Relaxed structures from a DFT study of the aqueous oxidation of the Si-Ge bond of Si(GeH3)(OH)2-GeH3 (a cluster model of SiGe) by H2O2; 3 further explicit waters, multistep oxidation

They can include metastable forms and fragments. Learned potentials proposed many of the starting structures.

The reactants' complex (2 Ge, 16 H, 7 O and 1 Si atoms, singlet), relaxed in B3LYP-D4 in a continuum of water:
26
pbc="F F F"
O -0.279 0.157 1.365
Si -0.85 -1.033 0.338
O -0.747 -0.445 -1.217
Ge 0.583 -2.919 0.682
Ge -3.179 -1.438 0.709
O -1.638 2.185 -1.13
O -1.149 2.527 0.184
O 2.3 0.909 0.558
O 1.797 -0.1 -1.96
O 1.341 3.357 -0.265
H -0.641 1.051 1.151
H 0.18 -0.344 -1.581
H 0.193 -4.068 -0.27
H 2.057 -2.547 0.419
H 0.464 -3.435 2.131
H -3.706 -2.535 -0.238
H -3.426 -1.898 2.16
H -3.999 -0.153 0.464
H -1.341 1.246 -1.244
H -0.238 2.901 -0.01
H 1.497 0.588 1.026
H 2.246 -0.943 -2.128
H 3.049 0.738 1.149
H 2.146 0.211 -1.092
H 1.531 3.454 -1.211
H 1.812 2.533 0.009

The products' complex (2 Ge, 16 H, 7 O and 1 Si atoms, singlet), relaxed in B3LYP-D4 in a continuum of water:
26
pbc="F F F"
O 1.815 0.409 -0.511
Si 0.342 0.57 -1.217
O -0.321 2.046 -0.944
Ge 0.583 0.347 -3.572
Ge -2.451 -0.614 -0.316
O -0.325 0.469 2.93
O -0.64 -0.61 -0.611
O 1.815 -0.909 1.864
O 0.48 -2.85 0.539
O -0.487 2.844 1.607
H 1.886 -0.026 0.377
H -0.38 2.374 -0.002
H -0.773 0.525 -4.288
H 1.558 1.391 -4.157
H 1.122 -1.052 -3.94
H -3.104 -0.005 -1.565
H -2.782 -2.097 -0.122
H -2.691 0.225 0.946
H 0.449 -0.042 2.596
H 1.45 -1.754 1.495
H 2.615 -1.142 2.359
H -1.1 -0.026 2.622
H 0.998 -3.348 -0.111
H 0.065 -2.114 0.029
H -0.399 2.002 2.125
H 0.274 3.385 1.868

An intermediate (2 Ge, 16 H, 7 O and 1 Si atoms, singlet), relaxed in B3LYP-D4 in a continuum of water:
26
pbc="F F F"
O -1.677 0.79 0.257
Si -0.628 0.47 -1.048
O -0.57 -1.254 -0.454
Ge 1.702 0.864 -0.582
Ge -1.353 -0.299 -3.237
O -0.719 3.224 -0.885
O -0.922 2.092 -1.804
O -1.212 0.142 2.845
O 2.579 -1.76 2.174
O -0.016 -1.917 1.861
H -1.96 1.716 0.273
H -0.139 -1.862 -1.073
H 2.262 2.204 -1.129
H 2.02 0.868 0.938
H 2.601 -0.249 -1.181
H -2.893 -0.484 -3.275
H -1 0.608 -4.44
H -0.759 -1.696 -3.562
H 0.191 3.502 -1.097
H -2.056 -0.043 3.286
H -1.449 0.431 1.924
H -0.457 -1.17 2.393
H 2.859 -1.801 3.103
H 2.841 -0.874 1.872
H 0.983 -1.854 2.005
H -0.227 -1.65 0.835
